Relaxed structures: Bi2Se3 on Sb2Te3

In the stack, the two sheets are strained by up to about 3% to share a cell.

The stack (Bi14Sb14Se21Te21), relaxed in r2SCAN+rVV10:
70
Lattice="11.1055 0 0 -5.5527 9.6176 0 0 0 31.8151" pbc="T T F"
Te 7.138 1.372 6.942
Te 3.173 2.751 6.943
Te -0.79 4.119 6.943
Te 6.349 5.497 6.942
Te 2.378 6.871 6.943
Te -1.59 8.243 6.943
Te -5.553 9.616 6.942
Sb 4.765 0.92 8.672
Sb 0.79 2.292 8.666
Sb 7.928 3.664 8.674
Sb 3.968 5.03 8.671
Sb 0.002 6.413 8.674
Sb -3.964 7.785 8.661
Sb 3.17 9.16 8.667
Te 2.375 0.463 10.693
Te 9.519 1.824 10.685
Te 5.555 3.209 10.672
Te 1.588 4.583 10.687
Te -2.376 5.952 10.688
Te 4.762 7.329 10.695
Te 0.787 8.7 10.682
Sb 7.142 1.374 12.73
Sb 3.173 2.74 12.718
Sb -0.797 4.115 12.698
Sb 6.345 5.503 12.722
Sb 2.39 6.875 12.697
Sb -1.597 8.25 12.707
Sb -5.55 9.614 12.719
Te 0.827 2.291 14.442
Te 3.974 5.062 14.44
Te -0.014 6.402 14.394
Te 4.755 0.917 14.46
Te 7.936 3.643 14.453
Te -3.975 7.771 14.465
Te 3.156 9.18 14.456
Se 6.666 1.087 17.843
Se 4.287 7.937 17.849
Se -2.858 9.343 17.842
Se -0.514 2.465 17.864
Se 3.474 3.811 17.864
Se 7.447 5.223 17.852
Se 0.326 6.59 17.911
Bi 0.311 0.166 19.39
Bi 4.276 1.541 19.388
Bi 8.238 2.915 19.391
Bi 1.107 4.282 19.418
Bi 5.074 5.67 19.393
Bi -2.082 7.046 19.406
Bi 1.905 8.424 19.407
Se 9.042 0.632 21.307
Se 1.894 1.998 21.305
Se 5.858 3.376 21.32
Se -1.278 4.754 21.31
Se 2.689 6.121 21.308
Se 6.653 7.498 21.297
Se -0.477 8.869 21.312
Bi 6.654 1.089 23.23
Bi -0.483 2.461 23.236
Bi 3.488 3.835 23.231
Bi 7.449 5.201 23.232
Bi 0.308 6.581 23.233
Bi 4.273 7.956 23.24
Bi -2.86 9.33 23.239
Se 0.311 0.169 24.758
Se 4.275 1.541 24.756
Se 8.242 2.921 24.757
Se 1.102 4.289 24.755
Se 5.069 5.665 24.757
Se -2.071 7.042 24.757
Se 1.901 8.415 24.756
